Relaxed structures from a DFT study of gaseous tfac; name: the neutral radical of the trifluoroacetylacetonato ligand

They can include metastable forms and fragments. An ion may have rearranged or come apart. Learned potentials proposed many of the starting structures.

The neutral form of the molecule with SMILES CC(=O)C=C([O])C(F)(F)F (5 C, 3 F, 4 H and 2 O atoms, doublet), relaxed in ωB97X-D3(BJ):
14
pbc="F F F"
C 2.248 0.065 -0.444
C 1.418 0.105 0.813
O 1.921 0.198 1.925
C -0.057 0.036 0.759
C -0.869 -0.063 -0.439
O -0.445 -0.115 -1.58
C -2.403 -0.105 -0.192
F -2.79 0.984 0.502
F -2.722 -1.189 0.542
F -3.084 -0.147 -1.331
H 2.055 -0.863 -1.003
H 3.308 0.131 -0.168
H 1.974 0.893 -1.114
H -0.554 0.07 1.733

The cation of the molecule with SMILES CC(=O)C=C([O])C(F)(F)F (5 C, 3 F, 4 H and 2 O atoms, charge +1, singlet), relaxed in ωB97X-D3(BJ):
14
pbc="F F F"
C 2.148 0.136 -1.41
C 1.383 -0.063 -0.198
O 1.509 0.227 1.011
C 0.214 -0.452 0.553
C -0.968 0.526 0.57
O -0.783 1.693 0.409
C -2.351 -0.138 0.789
F -2.357 -0.711 1.999
F -2.485 -1.1 -0.141
F -3.325 0.736 0.686
H 2.077 -0.757 -2.051
H 3.185 0.423 -1.184
H 1.638 0.961 -1.949
H 0.115 -1.482 0.917

The anion of the molecule with SMILES CC(=O)C=C([O])C(F)(F)F (5 C, 3 F, 4 H and 2 O atoms, charge -1, singlet), relaxed in ωB97X-D3(BJ):
14
pbc="F F F"
C 1.852 0.909 -0.886
C 1.627 -0.087 0.244
O 2.615 -0.538 0.847
C 0.278 -0.476 0.575
C -0.881 -0.008 -0.056
O -1.039 0.804 -0.991
C -2.229 -0.584 0.475
F -3.046 0.406 0.912
F -2.13 -1.466 1.501
F -2.903 -1.23 -0.509
H 1.42 0.531 -1.825
H 2.933 1.084 -0.994
H 1.321 1.852 -0.681
H 0.183 -1.197 1.389
